Relaxed point defects in TaRe4W8Si26 (I4/m)

Each is one defect in a periodic cell, named by the atoms that it adds and removes. Nearby atoms may have rearranged, and its site needn't be the most stable one. Unless it was free, the lattice is the bulk crystal's, which may come from another functional.

One interstitial H atom (HRe4Si26TaW8), relaxed in r2SCAN with the lattice free:
40
Lattice="-0.0014 -0.0005 7.8169 -5.7899 -5.7881 -3.9071 11.5828 -0.0035 7.8149" pbc="T T T"
W -3.532 -5.349 -0.005
Re -1.795 -2.678 0.004
Si -1.333 -4.904 1.303
Si 0.455 -2.244 1.303
Si -3.542 -5.35 2.594
Si 0.892 -4.46 2.607
Si -1.771 -2.676 2.618
Si 2.679 -1.817 2.635
Si -0.01 -0.03 2.627
W -1.344 -4.891 3.914
Re 3.114 -3.998 3.912
W 0.458 -2.262 3.911
W 4.895 -1.357 3.912
H 6.723 -4.404 4.799
Si -3.454 -5.449 5.246
Si 0.893 -4.46 5.21
Si 5.217 -3.513 5.249
Si -1.773 -2.675 5.203
Si 2.671 -1.785 5.205
Si 7.134 -0.897 5.211
Si 0.002 -0.009 5.211
Si -1.314 -4.891 6.528
Si 3.097 -4.035 6.542
Si 7.591 -3.106 6.544
Si 0.454 -2.243 6.519
Si 4.908 -1.325 6.527
Si 9.35 -0.457 6.515
W 0.905 -4.454 7.822
W 5.34 -3.546 7.812
Re 2.682 -1.818 7.821
W 7.141 -0.905 7.818
Ta 0.004 -0.008 7.819
Si 3.124 -4.024 9.109
Si 7.576 -3.127 9.103
Si 4.913 -1.348 9.121
Si 9.35 -0.462 9.119
Si 5.339 -3.559 10.409
Si 7.135 -0.898 10.425
Re 7.621 -3.092 11.708
W 9.335 -0.462 11.727
